Relaxed structures from a DFT study of these cases:
- the reaction aniline → NHPh* + H* (by N-H scission) on wurtzite CoO(0001) with 5.7 bridging OH per nm² (a model of cobalt's native oxide)
- the reaction OH* + aniline → NHPh* + H2O on wurtzite CoO(0001) with 5.7 bridging OH per nm² (a model of cobalt's native oxide)
- aniline adsorbed on wurtzite CoO(0001) with 5.7 bridging OH per nm² (a model of cobalt's native oxide)

They can include metastable forms and reference structures, such as a clean host or a free molecule. Learned potentials proposed many of the starting structures, and made any amorphous part.

A slab (C6Co48H23NO56), relaxed in r2SCAN+rVV10 with the first 40 atoms held:
134
Lattice="12.7368 0 0 -6.3684 11.0304 0 0 0 30" pbc="T T F"
H 1.754 0.906 6.001
H 8.122 0.905 6.001
H 0.161 3.662 6
H 6.529 3.664 6.001
H -1.429 6.42 6.001
H 4.937 6.42 6.001
H -3.023 9.176 6.001
H 3.343 9.178 6.001
O 1.616 0.842 6.953
O 7.983 0.842 6.953
O 4.662 0.851 7.036
O 11.029 0.853 7.035
O 0.023 3.598 6.952
O 3.07 3.609 7.035
O 6.391 3.6 6.953
O 9.437 3.61 7.036
O -1.568 6.356 6.953
O 1.477 6.366 7.036
O 4.799 6.357 6.953
O 7.845 6.368 7.035
O -3.161 9.113 6.953
O -0.115 9.124 7.035
O 3.206 9.114 6.953
O 6.253 9.126 7.036
Co -0.131 1.685 7.573
Co 6.238 1.686 7.574
Co -1.722 4.443 7.574
Co 4.645 4.444 7.574
Co -3.314 7.199 7.574
Co 3.053 7.201 7.574
Co -4.906 9.958 7.574
Co 1.46 9.959 7.574
Co 3.228 1.888 7.74
Co 9.595 1.89 7.74
Co 1.635 4.645 7.739
Co 8.002 4.647 7.74
Co 0.044 7.403 7.741
Co 6.411 7.405 7.74
Co -1.55 10.16 7.74
Co 4.818 10.162 7.739
O 6.344 1.787 9.51
O -0.09 1.901 9.515
O 4.744 4.539 9.513
O -1.686 4.664 9.528
O 3.168 7.284 9.515
O -3.217 7.373 9.537
O 1.595 10.057 9.5
O -4.857 10.162 9.511
O 3.232 1.801 9.699
O 9.545 1.911 9.693
O 1.642 4.546 9.7
O 7.923 4.684 9.694
O 0.047 7.301 9.714
O 6.383 7.428 9.706
O -1.557 10.077 9.688
O 4.77 10.183 9.703
Co 7.948 0.873 10.114
Co 1.513 0.98 10.122
Co 6.344 3.63 10.144
Co -0.085 3.748 10.134
Co 4.784 6.387 10.125
Co 3.183 9.131 10.134
Co -3.26 9.234 10.128
Co -1.642 6.479 10.267
Co 0.049 9.165 10.335
Co 4.822 0.882 10.379
Co 11.124 1 10.389
Co 3.23 3.634 10.394
Co 9.505 3.763 10.358
Co 1.641 6.382 10.389
Co 7.966 6.52 10.417
Co 6.357 9.274 10.397
O 8.025 0.668 12.008
O 1.42 1.075 12.037
O 6.423 3.423 12.041
O 4.893 6.186 12.027
O 3.252 8.922 12.036
O -3.372 9.321 12.039
O -0.154 3.857 12.06
O -1.613 6.535 12.224
O 9.415 3.783 12.341
O 0.099 9.153 12.299
O 4.878 0.805 12.369
O 11.068 1.054 12.386
O 3.291 3.533 12.394
O 1.749 6.262 12.38
O 7.958 6.579 12.418
O 6.299 9.328 12.393
Co 6.555 1.676 12.842
Co -0.057 2.052 12.806
Co 4.952 4.441 12.849
Co -1.694 4.718 12.838
Co 3.413 7.175 12.843
Co -1.634 9.941 12.843
Co 1.779 9.961 12.825
Co -4.825 10.328 12.836
Co 3.156 1.632 12.861
Co 9.342 1.885 12.86
Co 1.573 4.382 12.887
Co 7.753 4.659 12.902
Co 0.136 7.285 12.901
Co 6.226 7.405 12.886
Co -3.149 7.579 12.888
Co 4.58 10.163 12.866
O 2.522 0.336 14.228
O 0.925 3.043 14.243
O 6.315 4.735 14.249
O -2.206 8.688 14.243
O 3.146 10.25 14.247
O 7.927 1.908 14.253
O 4.779 7.501 14.257
H -1.465 8.246 14.71
H 1.52 2.519 14.791
O -0.055 7.129 14.808
H 4.633 8.267 14.824
H -3.256 10.867 14.803
H 2.985 11.024 14.799
H 7.84 2.632 14.885
N -1.334 4.732 14.88
H 6.214 5.452 14.884
H -0.66 3.98 15.042
H -0.829 5.642 15.008
H 0.709 7.364 15.342
H -2.97 6.727 15.499
C -2.484 4.639 15.702
C -3.272 5.773 15.92
H 10.497 2.545 16.108
C 9.881 3.424 16.274
C 8.321 5.681 16.701
H 7.724 6.571 16.872
C 8.732 3.343 17.053
C 7.945 4.468 17.268
H 8.454 2.392 17.493
H 7.049 4.4 17.873

A slab (C6Co48H23NO56), relaxed in r2SCAN+rVV10 with the first 40 atoms held:
134
Lattice="12.7368 0 0 -6.3684 11.0304 0 0 0 30" pbc="T T F"
H 1.754 0.906 6.001
H 8.122 0.905 6.001
H 0.161 3.662 6
H 6.529 3.664 6.001
H -1.429 6.42 6.001
H 4.937 6.42 6.001
H -3.023 9.176 6.001
H 3.343 9.178 6.001
O 1.616 0.842 6.953
O 7.983 0.842 6.953
O 4.662 0.851 7.036
O 11.029 0.853 7.035
O 0.023 3.598 6.952
O 3.07 3.609 7.035
O 6.391 3.6 6.953
O 9.437 3.61 7.036
O -1.568 6.356 6.953
O 1.477 6.366 7.036
O 4.799 6.357 6.953
O 7.845 6.368 7.035
O -3.161 9.113 6.953
O -0.115 9.124 7.035
O 3.206 9.114 6.953
O 6.253 9.126 7.036
Co -0.131 1.685 7.573
Co 6.238 1.686 7.574
Co -1.722 4.443 7.574
Co 4.645 4.444 7.574
Co -3.314 7.199 7.574
Co 3.053 7.201 7.574
Co -4.906 9.958 7.574
Co 1.46 9.959 7.574
Co 3.228 1.888 7.74
Co 9.595 1.89 7.74
Co 1.635 4.645 7.739
Co 8.002 4.647 7.74
Co 0.044 7.403 7.741
Co 6.411 7.405 7.74
Co -1.55 10.16 7.74
Co 4.818 10.162 7.739
O 6.338 1.835 9.536
O -0.084 1.895 9.509
O 4.764 4.52 9.527
O -1.664 4.678 9.498
O 3.167 7.286 9.515
O -3.276 7.418 9.513
O 1.566 10.058 9.512
O -4.867 10.16 9.514
O 3.237 1.769 9.695
O 9.536 1.896 9.69
O 1.646 4.555 9.692
O 7.93 4.668 9.712
O 0.059 7.318 9.705
O 6.342 7.43 9.699
O -1.529 10.08 9.706
O 4.762 10.179 9.698
Co 7.928 0.879 10.122
Co 1.511 0.976 10.139
Co -0.077 3.744 10.118
Co 4.765 6.369 10.141
Co -1.67 6.517 10.136
Co 3.167 9.139 10.122
Co -3.255 9.267 10.133
Co 6.352 3.649 10.26
Co 9.545 3.757 10.332
Co 4.832 0.885 10.407
Co 11.127 0.997 10.377
Co 3.222 3.611 10.361
Co 1.641 6.388 10.387
Co 7.931 6.524 10.387
Co 0.052 9.154 10.399
Co 6.345 9.273 10.396
O 7.999 0.662 12.021
O -0.168 3.829 12.025
O 3.248 8.934 12.024
O -3.327 9.387 12.047
O 1.418 1.072 12.05
O 4.882 6.179 12.051
O -1.768 6.608 12.051
O 6.46 3.568 12.219
O 3.23 3.499 12.342
O 9.566 3.765 12.297
O 4.926 0.824 12.408
O 11.092 1.04 12.366
O 1.703 6.284 12.383
O 7.888 6.632 12.381
O 0.109 9.053 12.394
O 6.295 9.338 12.396
Co 9.38 1.875 12.836
Co -0.052 2.057 12.84
Co -1.627 4.818 12.82
Co 3.372 7.183 12.808
Co -3.225 7.613 12.845
Co 1.778 9.952 12.842
Co -4.825 10.327 12.846
Co 3.157 1.618 12.889
Co 6.601 1.734 12.886
Co 1.545 4.385 12.873
Co 4.858 4.43 12.853
Co 7.952 4.722 12.897
Co -0.026 7.153 12.869
Co 6.18 7.432 12.887
Co -1.601 9.951 12.895
Co 4.578 10.173 12.861
O 2.51 0.329 14.228
O 0.87 3.12 14.235
O -0.66 5.849 14.227
O -2.23 8.63 14.241
O 8.026 1.975 14.26
O 4.706 7.518 14.263
O 3.153 10.252 14.25
H 8.013 2.846 14.712
O 7.743 4.633 14.809
H -0.082 5.332 14.8
H -1.645 8.129 14.82
H 4.542 8.306 14.796
H 3.01 11.027 14.806
H 1.451 2.684 14.87
N 5.038 4.711 14.892
H -3.302 10.935 14.889
H 6.08 4.71 15.022
H 4.706 5.663 15.066
H 8.34 5.169 15.338
H 5.999 2.31 15.486
C 4.4 3.737 15.702
C 5.015 2.499 15.905
H 2.679 4.951 16.12
C 3.154 3.987 16.274
C 4.386 1.53 16.675
H 4.881 0.578 16.836
C 2.531 3.009 17.042
C 3.141 1.776 17.244
H 1.563 3.216 17.483
H 2.65 1.017 17.84

A slab (C6Co48H23NO56), relaxed in r2SCAN+rVV10 with the first 40 atoms held:
134
Lattice="12.7368 0 0 -6.3684 11.0304 0 0 0 30" pbc="T T F"
H 1.754 0.906 6.001
H 8.122 0.905 6.001
H 0.161 3.662 6
H 6.529 3.664 6.001
H -1.429 6.42 6.001
H 4.937 6.42 6.001
H -3.023 9.176 6.001
H 3.343 9.178 6.001
O 1.616 0.842 6.953
O 7.983 0.842 6.953
O 4.662 0.851 7.036
O 11.029 0.853 7.035
O 0.023 3.598 6.952
O 3.07 3.609 7.035
O 6.391 3.6 6.953
O 9.437 3.61 7.036
O -1.568 6.356 6.953
O 1.477 6.366 7.036
O 4.799 6.357 6.953
O 7.845 6.368 7.035
O -3.161 9.113 6.953
O -0.115 9.124 7.035
O 3.206 9.114 6.953
O 6.253 9.126 7.036
Co -0.131 1.685 7.573
Co 6.238 1.686 7.574
Co -1.722 4.443 7.574
Co 4.645 4.444 7.574
Co -3.314 7.199 7.574
Co 3.053 7.201 7.574
Co -4.906 9.958 7.574
Co 1.46 9.959 7.574
Co 3.228 1.888 7.74
Co 9.595 1.89 7.74
Co 1.635 4.645 7.739
Co 8.002 4.647 7.74
Co 0.044 7.403 7.741
Co 6.411 7.405 7.74
Co -1.55 10.16 7.74
Co 4.818 10.162 7.739
O 6.342 1.76 9.516
O -0.059 1.886 9.517
O 4.752 4.532 9.514
O -1.677 4.658 9.511
O 3.158 7.292 9.512
O -3.268 7.414 9.513
O 1.573 10.045 9.512
O -4.858 10.19 9.517
O 3.255 1.797 9.705
O 9.546 1.921 9.702
O 1.655 4.554 9.697
O 7.953 4.678 9.702
O 0.058 7.307 9.705
O 6.367 7.441 9.699
O -1.53 10.074 9.705
O 4.759 10.191 9.699
Co 7.957 0.863 10.119
Co 6.363 3.614 10.099
Co -0.069 3.744 10.119
Co 4.771 6.388 10.101
Co -1.668 6.503 10.14
Co 3.175 9.137 10.133
Co -3.259 9.266 10.125
Co 1.544 0.997 10.188
Co 4.819 0.874 10.429
Co 11.138 1.01 10.382
Co 3.228 3.625 10.411
Co 9.539 3.768 10.395
Co 1.643 6.384 10.399
Co 7.946 6.526 10.397
Co 0.05 9.145 10.393
Co 6.353 9.291 10.382
O 8.066 0.647 12.022
O 6.468 3.404 12.006
O -0.163 3.842 12.027
O 4.885 6.218 12.006
O 3.274 8.932 12.036
O -3.345 9.352 12.04
O 1.52 1.131 12.107
O -1.754 6.605 12.057
O 4.892 0.778 12.427
O 11.089 1.063 12.379
O 3.293 3.578 12.392
O 9.501 3.82 12.397
O 1.718 6.298 12.397
O 7.898 6.575 12.401
O 0.125 9.049 12.393
O 6.311 9.36 12.38
Co 4.992 4.448 12.727
Co 6.579 1.644 12.805
Co -0.031 2.057 12.819
Co 7.779 4.648 12.844
Co -1.618 4.826 12.847
Co 3.395 7.183 12.836
Co -3.228 7.584 12.846
Co 1.799 9.934 12.848
Co -4.808 10.359 12.832
Co 9.375 1.899 12.858
Co 1.566 4.398 12.898
Co -0.008 7.152 12.876
Co 6.197 7.449 12.858
Co -1.609 9.909 12.863
Co 4.594 10.181 12.865
Co 3.201 1.699 13.138
O 7.94 1.962 14.25
O 0.839 3.126 14.224
O -0.649 5.869 14.248
O -2.249 8.625 14.249
O 2.533 0.197 14.313
O 6.346 4.668 14.252
O 4.773 7.469 14.263
O 3.173 10.242 14.262
H 7.83 2.747 14.798
H -0.065 5.374 14.835
H 6.236 5.45 14.806
H -1.66 8.117 14.819
H 4.635 8.229 14.839
H -3.276 10.603 14.794
H 3.033 11.009 14.829
H 5.22 3.081 14.868
H 1.303 2.769 14.989
N 4.392 2.511 15.066
H 4.008 5.157 15.102
H 4.677 1.628 15.473
C 3.357 4.603 15.77
C 3.49 3.217 15.898
H 2.316 6.358 16.396
C 2.401 5.283 16.512
C 2.662 2.531 16.79
H 2.75 1.455 16.88
C 1.566 4.6 17.39
C 1.71 3.224 17.529
H 0.818 5.133 17.963
H 1.07 2.678 18.212

A slab (C6Co48H23NO56), relaxed in r2SCAN+rVV10 with the first 40 atoms held:
134
Lattice="12.7368 0 0 -6.3684 11.0304 0 0 0 30" pbc="T T F"
H 1.754 0.906 6.001
H 8.122 0.905 6.001
H 0.161 3.662 6
H 6.529 3.664 6.001
H -1.429 6.42 6.001
H 4.937 6.42 6.001
H -3.023 9.176 6.001
H 3.343 9.178 6.001
O 1.616 0.842 6.953
O 7.983 0.842 6.953
O 4.662 0.851 7.036
O 11.029 0.853 7.035
O 0.023 3.598 6.952
O 3.07 3.609 7.035
O 6.391 3.6 6.953
O 9.437 3.61 7.036
O -1.568 6.356 6.953
O 1.477 6.366 7.036
O 4.799 6.357 6.953
O 7.845 6.368 7.035
O -3.161 9.113 6.953
O -0.115 9.124 7.035
O 3.206 9.114 6.953
O 6.253 9.126 7.036
Co -0.131 1.685 7.573
Co 6.238 1.686 7.574
Co -1.722 4.443 7.574
Co 4.645 4.444 7.574
Co -3.314 7.199 7.574
Co 3.053 7.201 7.574
Co -4.906 9.958 7.574
Co 1.46 9.959 7.574
Co 3.228 1.888 7.74
Co 9.595 1.89 7.74
Co 1.635 4.645 7.739
Co 8.002 4.647 7.74
Co 0.044 7.403 7.741
Co 6.411 7.405 7.74
Co -1.55 10.16 7.74
Co 4.818 10.162 7.739
O 6.309 1.828 9.515
O -0.093 1.9 9.522
O -1.628 4.607 9.533
O 4.732 4.575 9.521
O 3.157 7.344 9.507
O -3.269 7.394 9.508
O 1.54 10.098 9.514
O -4.869 10.162 9.511
O 3.225 1.806 9.702
O 9.538 1.897 9.69
O 1.624 4.561 9.715
O 7.996 4.638 9.703
O 0.022 7.334 9.692
O 6.383 7.392 9.701
O -1.556 10.091 9.702
O 4.789 10.144 9.688
Co 7.919 0.921 10.125
Co 1.504 0.977 10.118
Co 6.357 3.681 10.122
Co 4.754 6.425 10.137
Co -1.674 6.465 10.122
Co -3.267 9.24 10.111
Co 3.153 9.194 10.122
Co -0.058 3.71 10.262
Co 1.625 6.423 10.337
Co 4.811 0.895 10.391
Co 11.113 0.96 10.362
Co 3.217 3.644 10.387
Co 9.574 3.725 10.434
Co 7.962 6.477 10.414
Co 0.029 9.169 10.376
Co 6.361 9.232 10.407
O 7.904 0.826 12.038
O 1.445 1.067 12.044
O 6.38 3.593 12.041
O -1.787 6.537 12.034
O 3.141 9.114 12.037
O -3.355 9.32 12.026
O 4.743 6.332 12.058
O -0.029 3.752 12.221
O 11.056 0.913 12.317
O 1.646 6.405 12.314
O 4.854 0.782 12.399
O 3.29 3.518 12.391
O 9.595 3.715 12.409
O 7.939 6.465 12.385
O 0.057 9.073 12.375
O 6.336 9.219 12.379
Co 6.443 1.826 12.779
Co -0.112 1.916 12.792
Co 4.886 4.559 12.766
Co 3.262 7.353 12.756
Co -3.249 7.535 12.824
Co 1.65 10.094 12.773
Co -4.848 10.281 12.78
Co 3.138 1.622 12.876
Co 1.676 4.534 12.917
Co -1.58 4.781 12.87
Co -0.089 7.173 12.862
Co -1.656 9.904 12.868
Co 9.393 1.789 13.033
Co 7.855 4.561 13.038
Co 6.221 7.309 13.035
Co 4.608 10.07 13.031
O 7.771 2.661 14.094
O 6.199 5.404 14.105
O 4.591 8.171 14.103
O 2.965 10.923 14.079
O 2.502 0.259 14.234
O -2.289 8.594 14.232
O -0.673 5.899 14.253
H 0.055 5.458 14.735
N 0.28 1.909 14.845
O 1.479 4.345 14.829
H -1.699 8.085 14.8
H -3.272 10.754 14.773
H 1.035 1.219 14.937
H 7.772 2.532 15.045
H 0.696 2.861 14.994
H 2.939 10.917 15.041
H 6.109 5.325 15.058
H 4.459 8.119 15.053
H 2.26 4.519 15.362
H -1.615 3.627 15.542
C -0.817 1.632 15.681
C 10.975 2.629 15.949
H 6.114 10.618 16.018
C 11.744 0.357 16.223
C 9.881 2.348 16.755
C 10.644 0.086 17.027
H 9.171 3.138 16.976
C 9.702 1.076 17.295
H 4.156 10.127 17.455
H 8.851 0.864 17.93

A slab (C6Co48H23NO56), relaxed in r2SCAN+rVV10 with the first 40 atoms held:
134
Lattice="12.7368 0 0 -6.3684 11.0304 0 0 0 30" pbc="T T F"
H 1.754 0.906 6.001
H 8.122 0.905 6.001
H 0.161 3.662 6
H 6.529 3.664 6.001
H -1.429 6.42 6.001
H 4.937 6.42 6.001
H -3.023 9.176 6.001
H 3.343 9.178 6.001
O 1.616 0.842 6.953
O 7.983 0.842 6.953
O 4.662 0.851 7.036
O 11.029 0.853 7.035
O 0.023 3.598 6.952
O 3.07 3.609 7.035
O 6.391 3.6 6.953
O 9.437 3.61 7.036
O -1.568 6.356 6.953
O 1.477 6.366 7.036
O 4.799 6.357 6.953
O 7.845 6.368 7.035
O -3.161 9.113 6.953
O -0.115 9.124 7.035
O 3.206 9.114 6.953
O 6.253 9.126 7.036
Co -0.131 1.685 7.573
Co 6.238 1.686 7.574
Co -1.722 4.443 7.574
Co 4.645 4.444 7.574
Co -3.314 7.199 7.574
Co 3.053 7.201 7.574
Co -4.906 9.958 7.574
Co 1.46 9.959 7.574
Co 3.228 1.888 7.74
Co 9.595 1.89 7.74
Co 1.635 4.645 7.739
Co 8.002 4.647 7.74
Co 0.044 7.403 7.741
Co 6.411 7.405 7.74
Co -1.55 10.16 7.74
Co 4.818 10.162 7.739
O 6.368 1.774 9.515
O -0.089 1.895 9.514
O 4.759 4.539 9.514
O -1.695 4.656 9.516
O 3.167 7.293 9.511
O -3.275 7.418 9.512
O 1.572 10.077 9.517
O -4.865 10.169 9.512
O 3.258 1.799 9.701
O 9.548 1.929 9.704
O 1.656 4.551 9.703
O 7.958 4.677 9.704
O 0.063 7.307 9.702
O 6.357 7.435 9.703
O -1.538 10.067 9.699
O 4.768 10.193 9.697
Co 1.526 0.99 10.103
Co 6.366 3.627 10.121
Co -0.081 3.75 10.105
Co 4.768 6.385 10.139
Co -1.671 6.505 10.123
Co 3.174 9.146 10.118
Co -3.263 9.263 10.135
Co 7.973 0.884 10.185
Co 4.845 0.874 10.383
Co 11.113 1.005 10.405
Co 3.243 3.634 10.394
Co 9.527 3.758 10.433
Co 1.651 6.391 10.392
Co 7.941 6.522 10.394
Co 0.057 9.152 10.374
Co 6.344 9.282 10.397
O 1.464 1.099 12.021
O 6.445 3.433 12.025
O -0.165 3.872 12.023
O 4.861 6.181 12.042
O -1.752 6.647 12.038
O 3.262 8.934 12.012
O 8.116 0.721 12.09
O -3.352 9.378 12.051
O 4.913 0.778 12.38
O 11.107 1.03 12.393
O 3.304 3.544 12.398
O 9.503 3.831 12.427
O 1.719 6.307 12.392
O 7.901 6.584 12.394
O 0.122 9.07 12.371
O 6.315 9.34 12.398
Co -0.032 2.066 12.734
Co 6.581 1.685 12.836
Co 1.574 4.408 12.847
Co -1.638 4.864 12.806
Co -3.235 7.601 12.842
Co 1.79 9.97 12.822
Co -4.823 10.356 12.837
Co 3.193 1.637 12.855
Co 4.983 4.435 12.85
Co 7.783 4.659 12.862
Co -0.007 7.175 12.855
Co 3.393 7.205 12.853
Co 6.188 7.426 12.872
Co -1.604 9.914 12.865
Co 4.588 10.158 12.895
Co 9.449 1.903 13.118
O 2.514 0.376 14.242
O 0.888 3.132 14.229
O -0.656 5.888 14.231
O -2.252 8.636 14.241
O 3.14 10.136 14.242
O 7.834 2.058 14.313
O 6.362 4.733 14.27
O 4.771 7.495 14.267
H 1.506 2.654 14.795
H 7.589 2.852 14.806
H -0.037 5.415 14.799
H 6.214 5.508 14.825
H -1.664 8.139 14.82
H 4.628 8.258 14.841
H -3.27 10.913 14.828
H -1.037 2.995 14.884
H 3.06 10.747 14.984
H 0.144 0.891 15.097
N 10.791 2.561 15.074
H 10.162 3.245 15.477
C 12.07 0.602 15.757
C 10.94 1.416 15.889
H 6.687 9.838 16.361
C 5.801 10.453 16.482
C 9.927 1.035 16.772
H 9.042 1.654 16.87
C 4.787 10.066 17.352
C 3.672 10.884 17.497
H 4.866 9.144 17.913
H 2.874 10.6 18.173

A slab (C6Co48H23NO56), relaxed in r2SCAN+rVV10 with the first 40 atoms held:
134
Lattice="12.7368 0 0 -6.3684 11.0304 0 0 0 30" pbc="T T F"
H 1.754 0.906 6.001
H 8.122 0.905 6.001
H 0.161 3.662 6
H 6.529 3.664 6.001
H -1.429 6.42 6.001
H 4.937 6.42 6.001
H -3.023 9.176 6.001
H 3.343 9.178 6.001
O 1.616 0.842 6.953
O 7.983 0.842 6.953
O 4.662 0.851 7.036
O 11.029 0.853 7.035
O 0.023 3.598 6.952
O 3.07 3.609 7.035
O 6.391 3.6 6.953
O 9.437 3.61 7.036
O -1.568 6.356 6.953
O 1.477 6.366 7.036
O 4.799 6.357 6.953
O 7.845 6.368 7.035
O -3.161 9.113 6.953
O -0.115 9.124 7.035
O 3.206 9.114 6.953
O 6.253 9.126 7.036
Co -0.131 1.685 7.573
Co 6.238 1.686 7.574
Co -1.722 4.443 7.574
Co 4.645 4.444 7.574
Co -3.314 7.199 7.574
Co 3.053 7.201 7.574
Co -4.906 9.958 7.574
Co 1.46 9.959 7.574
Co 3.228 1.888 7.74
Co 9.595 1.89 7.74
Co 1.635 4.645 7.739
Co 8.002 4.647 7.74
Co 0.044 7.403 7.741
Co 6.411 7.405 7.74
Co -1.55 10.16 7.74
Co 4.818 10.162 7.739
O 6.341 1.772 9.517
O -0.085 1.905 9.51
O 4.758 4.532 9.515
O -1.669 4.659 9.512
O 3.153 7.293 9.515
O -3.259 7.423 9.51
O 1.568 10.05 9.516
O -4.859 10.173 9.514
O 3.25 1.791 9.701
O 9.533 1.918 9.699
O 1.667 4.554 9.699
O 7.951 4.681 9.702
O 0.07 7.309 9.706
O 6.356 7.442 9.697
O -1.528 10.07 9.706
O 4.761 10.194 9.7
Co 7.947 0.865 10.138
Co 1.521 0.994 10.132
Co 6.363 3.62 10.126
Co -0.059 3.755 10.136
Co 4.764 6.386 10.109
Co -1.659 6.508 10.134
Co 3.172 9.139 10.132
Co -3.255 9.269 10.142
Co 4.826 0.871 10.413
Co 11.125 1.013 10.382
Co 3.237 3.625 10.405
Co 9.543 3.767 10.381
Co 1.645 6.38 10.418
Co 7.948 6.535 10.376
Co 0.053 9.144 10.402
Co 6.349 9.289 10.39
O 8.031 0.662 12.044
O 1.428 1.095 12.043
O 6.472 3.428 12.034
O -0.117 3.88 12.045
O 4.859 6.202 12.013
O 3.269 8.941 12.038
O -1.75 6.608 12.05
O -3.346 9.375 12.058
O 4.895 0.787 12.417
O 11.074 1.079 12.38
O 3.325 3.528 12.397
O 9.512 3.826 12.381
O 1.723 6.295 12.417
O 7.908 6.612 12.369
O 0.12 9.055 12.404
O 6.296 9.348 12.391
Co -0.051 2.086 12.814
Co 4.992 4.446 12.794
Co 7.811 4.69 12.821
Co -1.611 4.829 12.83
Co 3.391 7.193 12.84
Co 6.181 7.431 12.846
Co -3.217 7.597 12.842
Co -4.827 10.348 12.844
Co 3.159 1.644 12.919
Co 6.567 1.68 12.858
Co 9.36 1.912 12.859
Co -0.007 7.15 12.874
Co -1.611 9.921 12.901
Co 1.793 9.945 12.851
Co 4.586 10.198 12.858
Co 1.616 4.385 12.972
O 2.473 0.357 14.238
O 6.401 4.855 14.208
O -2.231 8.604 14.246
O 7.95 1.985 14.273
O 0.856 3.084 14.257
O -0.654 5.86 14.25
O 4.768 7.45 14.288
O 3.174 10.249 14.262
H 6.328 5.665 14.728
H 7.85 2.758 14.839
H -0.08 5.332 14.817
H -1.647 8.097 14.82
H 4.636 8.233 14.836
H 3.038 11.013 14.835
H 1.398 2.594 14.886
H -3.355 10.995 14.932
H 5.37 3.246 15.18
H 4.11 5.384 15.215
N 3.261 4.86 15.403
C 4.57 2.84 15.79
H 2.589 5.46 15.862
C 3.437 3.624 16.039
H 5.597 1.007 16.17
C 4.701 1.586 16.373
C 2.447 3.117 16.89
H 1.564 3.713 17.096
C 3.71 1.081 17.207
C 2.584 1.859 17.46
H 3.815 0.103 17.661
H 1.803 1.487 18.113

A slab (Co48H16O56), relaxed in r2SCAN+rVV10 with the first 40 atoms held:
120
Lattice="12.7368 0 0 -6.3684 11.0304 0 0 0 30" pbc="T T F"
H 1.754 0.906 6.001
H 8.122 0.905 6.001
H 0.161 3.662 6
H 6.529 3.664 6.001
H -1.429 6.42 6.001
H 4.937 6.42 6.001
H -3.023 9.176 6.001
H 3.343 9.178 6.001
O 1.616 0.842 6.953
O 7.983 0.842 6.953
O 4.662 0.851 7.036
O 11.029 0.853 7.035
O 0.023 3.598 6.952
O 3.07 3.609 7.035
O 6.391 3.6 6.953
O 9.437 3.61 7.036
O -1.568 6.356 6.953
O 1.477 6.366 7.036
O 4.799 6.357 6.953
O 7.845 6.368 7.035
O -3.161 9.113 6.953
O -0.115 9.124 7.035
O 3.206 9.114 6.953
O 6.253 9.126 7.036
Co -0.131 1.685 7.573
Co 6.238 1.686 7.574
Co -1.722 4.443 7.574
Co 4.645 4.444 7.574
Co -3.314 7.199 7.574
Co 3.053 7.201 7.574
Co -4.906 9.958 7.574
Co 1.46 9.959 7.574
Co 3.228 1.888 7.74
Co 9.595 1.89 7.74
Co 1.635 4.645 7.739
Co 8.002 4.647 7.74
Co 0.044 7.403 7.741
Co 6.411 7.405 7.74
Co -1.55 10.16 7.74
Co 4.818 10.162 7.739
O -0.093 1.917 9.519
O 6.333 1.867 9.548
O 4.75 4.525 9.524
O -1.649 4.681 9.49
O 3.159 7.28 9.515
O -3.257 7.405 9.52
O 1.564 10.053 9.511
O -4.865 10.159 9.515
O 3.22 1.766 9.7
O 9.522 1.84 9.67
O 1.598 4.536 9.701
O 7.919 4.671 9.7
O 0.047 7.313 9.705
O 6.341 7.425 9.696
O -1.532 10.097 9.704
O 4.762 10.164 9.694
Co 7.906 0.869 10.131
Co 1.486 0.974 10.144
Co 4.758 6.385 10.14
Co 3.163 9.133 10.126
Co -3.251 9.258 10.128
Co -0.12 3.744 10.235
Co 9.553 3.726 10.24
Co -1.663 6.496 10.195
Co 3.182 3.609 10.326
Co 6.349 3.68 10.271
Co 4.829 0.9 10.403
Co 11.13 0.982 10.37
Co 1.627 6.377 10.383
Co 7.937 6.526 10.383
Co 0.044 9.152 10.389
Co 6.347 9.266 10.394
O 7.927 0.662 12.037
O 3.24 8.923 12.026
O -3.321 9.383 12.041
O 1.391 1.063 12.061
O -0.257 3.903 12.14
O 4.908 6.141 12.053
O -1.744 6.544 12.107
O 9.559 3.634 12.152
O 6.522 3.683 12.29
O 4.924 0.855 12.41
O 11.109 1.007 12.358
O 3.149 3.479 12.369
O 1.743 6.281 12.365
O 7.89 6.636 12.368
O 0.1 9.05 12.376
O 6.302 9.315 12.39
Co 4.779 4.322 12.49
Co 9.384 1.823 12.797
Co -0.075 2.086 12.844
Co 3.395 7.18 12.831
Co 1.761 9.946 12.835
Co -4.827 10.309 12.839
Co 3.131 1.583 12.869
Co 6.585 1.796 12.891
Co 8.092 4.729 12.87
Co -0.002 7.133 12.852
Co 6.205 7.419 12.912
Co -3.192 7.602 12.851
Co -1.593 9.952 12.873
Co 4.584 10.147 12.868
Co 1.453 4.434 12.958
Co -1.804 4.796 13.077
O 2.53 0.295 14.239
O 8.033 2.013 14.243
O 4.741 7.509 14.228
O -2.218 8.65 14.243
O 3.138 10.264 14.229
O 0.92 3.051 14.265
O 9.347 4.989 14.337
O -0.514 5.954 14.306
H 1.526 2.527 14.801
H 8.116 2.799 14.797
H -1.601 8.151 14.791
H 4.598 8.245 14.833
H -3.258 10.829 14.827
H 3.005 11.026 14.804
H 0.077 5.549 14.948
H 9.318 5.712 14.972
